Relaxed structures: Fm-3m CaF2(110) on Ia-3 Ho2O3(110)

4 cells of CaF2(110) on 1 of Ho2O3(110), with [1-11] along [1-1-1]; the film is strained by −3.3% and −3.3% in the plane and +3.0% along its normal. The learned potential PET-MAD placed the film on the substrate, for up to three pairs of terminations. DFT then relaxed up to 6 Å on each side of the interface, with the rest of the substrate held and the rest of the film rigid, and the same atoms of each slab alone.

The strained slab of Fm-3m CaF2(110) alone (40 Ca and 80 F atoms), relaxed in r2SCAN+rVV10:
120
Lattice="9.0931 0 0 -3.031 8.573 0 0 0 32" pbc="T T F"
F 3.745 2.096 7.104
F 8.317 2.132 7.103
F 0.714 4.24 7.104
F 5.286 4.276 7.103
F 2.255 6.419 7.103
F 6.776 6.383 7.104
F 3.745 8.526 7.104
F -0.776 8.562 7.103
Ca 1.485 2.114 7.268
Ca 7.546 4.258 7.268
Ca 4.516 6.401 7.268
Ca 1.485 8.544 7.268
Ca 7.546 1.043 9.025
Ca 4.515 3.186 9.025
Ca 1.484 5.329 9.025
Ca -1.547 7.473 9.025
F 5.261 1.026 9.115
F 0.739 1.06 9.114
F 2.23 3.169 9.115
F 6.801 3.203 9.114
F -0.801 5.312 9.115
F 3.77 5.346 9.114
F 0.739 7.49 9.114
F 5.261 7.456 9.115
Ca 1.484 2.115 11.086
F 3.773 2.137 11.057
F 8.288 2.092 11.057
F 5.257 4.236 11.057
F 0.742 4.28 11.057
Ca 7.546 4.258 11.086
F 2.226 6.379 11.057
Ca 4.515 6.401 11.086
F 6.804 6.423 11.057
F -0.805 8.522 11.057
Ca 1.484 8.544 11.086
F 3.773 8.567 11.057
F 5.257 1.022 13.035
Ca 7.545 1.043 13.035
F 0.74 1.065 13.035
F 2.226 3.165 13.035
Ca 4.514 3.186 13.035
F 6.802 3.208 13.035
F -0.805 5.308 13.035
Ca 1.483 5.329 13.035
F 3.771 5.351 13.035
Ca -1.548 7.473 13.035
F 0.74 7.495 13.035
F 5.257 7.452 13.035
Ca 1.483 2.115 15.011
F 3.771 2.136 15.011
F 8.288 2.094 15.011
F 5.257 4.237 15.011
F 0.74 4.28 15.011
Ca 7.545 4.258 15.011
F 2.226 6.38 15.011
Ca 4.514 6.401 15.011
F 6.802 6.423 15.011
F -0.805 8.523 15.011
Ca 1.483 8.544 15.011
F 3.771 8.566 15.011
F 5.257 1.022 16.988
Ca 7.545 1.043 16.987
F 0.74 1.065 16.987
F 2.226 3.165 16.988
Ca 4.514 3.186 16.987
F 6.802 3.208 16.987
F -0.805 5.308 16.988
Ca 1.483 5.329 16.987
F 3.771 5.351 16.987
Ca -1.548 7.473 16.987
F 0.74 7.495 16.987
F 5.257 7.452 16.988
Ca 1.483 2.115 18.964
F 3.771 2.136 18.964
F 8.288 2.094 18.964
F 5.257 4.237 18.964
F 0.74 4.28 18.964
Ca 7.545 4.258 18.964
F 2.226 6.38 18.964
Ca 4.514 6.401 18.964
F 6.802 6.423 18.964
F -0.805 8.523 18.964
Ca 1.483 8.544 18.964
F 3.771 8.566 18.964
F 5.257 1.02 20.948
Ca 7.546 1.043 20.921
F 0.744 1.068 20.947
F 2.225 3.163 20.948
Ca 4.515 3.186 20.921
F 6.806 3.211 20.947
F -0.806 5.306 20.948
Ca 1.484 5.329 20.921
F 3.775 5.354 20.947
F 5.257 7.449 20.948
Ca -1.547 7.472 20.921
F 0.744 7.497 20.947
F 3.77 2.131 22.895
F 8.292 2.096 22.893
F 5.261 4.239 22.893
F 0.739 4.275 22.895
F 2.23 6.383 22.893
F 6.801 6.418 22.895
F -0.801 8.526 22.893
F 3.77 8.561 22.895
Ca 1.484 2.113 22.989
Ca 7.546 4.256 22.989
Ca 4.515 6.399 22.989
Ca 1.484 8.543 22.989
Ca 7.547 1.042 24.737
Ca 4.516 3.185 24.737
Ca 1.485 5.328 24.737
Ca -1.546 7.471 24.737
F 0.713 1.022 24.915
F 5.289 1.062 24.923
F 2.258 3.205 24.923
F 6.775 3.166 24.915
F -0.773 5.349 24.923
F 3.744 5.309 24.915
F 0.713 7.452 24.915
F 5.289 7.492 24.923

The interface (40 Ca, 80 F, 40 Ho and 60 O atoms), relaxed in r2SCAN+rVV10:
220
Lattice="9.0931 0 0 -3.031 8.573 0 0 0 50.4" pbc="T T F"
O 5.105 0.793 6.785
Ho 1.711 5.082 6.814
O 5.371 7.931 6.783
O 3.893 5.097 6.85
Ho 4.335 2.896 7.018
O -0.445 5.47 6.984
Ho -1.734 7.216 7.043
O 2.014 3.032 7.111
Ho 7.255 1.172 7.208
O 6.44 3.249 7.178
Ho 4.357 6.539 8.414
O -0.756 8.485 8.432
O 2.009 6.332 8.549
O -0.491 2.248 8.711
Ho -1.49 4.251 8.678
Ho 1.489 8.553 8.745
O 6.551 6.285 8.823
Ho 1.673 2.008 9.035
O 6.746 0.083 9.075
O 3.996 2.173 9.059
Ho -1.327 7.343 10.447
O 6.543 3.222 10.498
O 4.045 5.572 10.475
O -0.474 5.216 10.579
Ho 7.751 1.348 10.66
Ho 1.716 5.638 10.678
O 0.839 0.787 10.838
O 2.035 3.442 10.752
O 0.832 7.784 10.819
Ho 4.363 3.365 10.901
O 3.879 8.567 12.224
Ho 7.381 4.426 12.304
O -2.309 6.666 12.312
O 3.753 1.824 12.457
Ho 1.515 2.143 12.545
Ho 4.546 6.43 12.545
O -0.722 2.463 12.633
O 2.309 6.194 12.777
Ho 1.712 8.434 12.786
O 5.214 4.292 12.866
Ho 7.774 0.933 14.16
O 2.183 3.49 14.236
O -0.848 5.078 14.246
O 0.992 0.848 14.324
Ho 4.35 2.937 14.401
Ho -1.712 7.223 14.401
O 0.468 7.648 14.478
O 5.593 1.078 14.566
Ho 1.319 5.497 14.642
O 5.07 7.323 14.556
O 5.34 4.203 15.937
O 8.101 2.098 16.025
Ho 1.319 2.282 16.017
O 2.563 6.57 16.169
Ho 4.546 0 16.257
O 3.5 2.003 16.345
Ho -1.516 4.287 16.257
Ho 4.743 6.291 16.498
O -2.039 6.475 16.49
O 0.722 4.37 16.578
Ho 4.743 3.076 17.873
O 0.468 7.495 17.948
O 5.593 0.925 18.036
O 0.992 1.25 17.958
Ho 7.774 1.349 18.113
Ho 1.712 5.636 18.113
O 5.07 7.725 18.19
O 6.91 3.495 18.269
O 3.879 5.083 18.279
Ho -1.712 7.64 18.354
Ho 4.335 0.141 19.732
O 3.738 2.377 19.718
O 0.847 4.298 19.65
Ho 1.507 2.152 19.944
O 6.795 6.11 19.893
Ho 4.555 6.427 19.982
O 2.318 6.761 20.058
O 8.37 1.911 20.187
Ho -1.303 4.146 20.186
O 2.169 0.009 20.309
Ho 1.739 5.266 21.613
O 5.152 0.795 21.688
O 5.226 7.751 21.688
Ho 4.331 2.954 21.794
O 4.013 5.155 21.77
O 2.005 3.057 21.946
O 6.53 3.349 21.893
Ho -1.713 7.203 21.866
O -0.453 5.335 22.003
Ho 7.356 1.183 22.053
O -0.792 8.483 23.447
O 2.039 6.38 23.52
Ho 4.366 6.612 23.504
O -0.498 2.251 23.607
Ho -1.5 4.254 23.572
Ho 4.562 0.044 23.749
O 6.499 6.119 23.694
O 6.732 0.068 23.837
Ho 1.691 1.963 23.793
O 3.929 2.232 23.815
F 3.922 5.34 25.443
Ca -1.582 7.363 25.408
F 6.706 3.35 25.501
F -0.564 5.191 25.451
Ca 7.621 1.123 25.575
F 2.091 3.296 25.581
Ca 1.638 5.532 25.627
F 0.885 1.008 25.727
F 5.254 7.515 25.684
F 0.71 7.598 25.712
F 5.282 1.052 25.815
Ca 4.473 3.165 25.754
F -2.167 6.445 27.519
F 8.308 2.184 27.57
Ca -1.481 4.316 27.591
F 5.307 4.304 27.637
F 0.803 4.366 27.637
F 2.348 6.44 27.581
Ca 4.625 6.491 27.606
F 2.287 0.023 27.725
Ca 4.547 0.025 27.685
F 6.862 0.053 27.684
Ca 1.483 2.149 27.664
F 3.746 2.222 27.663
F 0.754 1.131 29.611
F 5.287 1.099 29.614
Ca 7.58 1.097 29.59
F 2.267 3.221 29.617
Ca 4.561 3.262 29.609
F 6.856 3.266 29.579
F -0.764 5.361 29.583
Ca 1.539 5.376 29.592
F 3.821 5.419 29.592
Ca -1.483 7.528 29.58
F 0.816 7.521 29.62
F 5.34 7.491 29.582
F 2.276 0.008 31.566
Ca 4.564 0.029 31.565
F 6.852 0.051 31.565
F -0.755 2.151 31.566
Ca 1.533 2.172 31.565
F 3.821 2.194 31.565
Ca -1.498 4.315 31.565
F 0.79 4.337 31.565
F 5.307 4.294 31.566
F 2.276 6.438 31.566
F -2.241 6.481 31.565
Ca 4.564 6.459 31.565
F 0.79 1.123 33.542
F 5.307 1.079 33.542
Ca 7.595 1.101 33.542
F 2.276 3.223 33.542
Ca 4.564 3.244 33.542
F 6.852 3.266 33.542
F -0.755 5.366 33.542
Ca 1.533 5.387 33.542
F 3.821 5.409 33.542
Ca -1.498 7.53 33.542
F 5.307 7.509 33.542
F 0.79 7.552 33.542
F 2.276 0.008 35.518
Ca 4.564 0.029 35.518
F 6.852 0.051 35.518
F -0.755 2.151 35.518
Ca 1.533 2.172 35.518
F 3.821 2.194 35.518
Ca -1.498 4.315 35.518
F 0.79 4.337 35.518
F 5.307 4.294 35.518
F 2.276 6.438 35.518
F -2.241 6.481 35.518
Ca 4.564 6.459 35.518
F 0.79 1.123 37.494
F 5.307 1.079 37.494
Ca 7.595 1.101 37.494
F 2.276 3.223 37.494
Ca 4.564 3.244 37.494
F 6.852 3.266 37.494
F -0.755 5.366 37.494
Ca 1.533 5.387 37.494
F 3.821 5.409 37.494
Ca -1.498 7.53 37.494
F 5.307 7.509 37.494
F 0.79 7.552 37.494
F 2.275 0.006 39.479
Ca 4.564 0.029 39.451
F 6.855 0.054 39.478
F -0.756 2.149 39.479
Ca 1.533 2.172 39.451
F 3.824 2.197 39.478
Ca -1.498 4.315 39.451
F 0.793 4.34 39.478
F 5.306 4.292 39.479
F 2.275 6.435 39.479
F -2.238 6.483 39.478
Ca 4.564 6.458 39.451
F 0.788 1.117 41.426
F 5.311 1.082 41.423
F 2.279 3.225 41.423
F 6.85 3.261 41.426
F -0.752 5.369 41.423
F 3.819 5.404 41.426
F 0.788 7.547 41.426
F 5.311 7.512 41.423
Ca 7.595 1.099 41.519
Ca 4.564 3.242 41.519
Ca 1.533 5.385 41.519
Ca -1.498 7.529 41.519
Ca 4.566 0.027 43.268
Ca 1.535 2.171 43.268
Ca -1.496 4.314 43.268
Ca 4.566 6.457 43.268
F 6.825 0.008 43.445
F 3.794 2.152 43.445
F 0.763 4.295 43.445
F -2.268 6.438 43.445
F 2.308 0.048 43.454
F -0.723 2.191 43.454
F 5.338 4.335 43.454
F 2.308 6.478 43.454
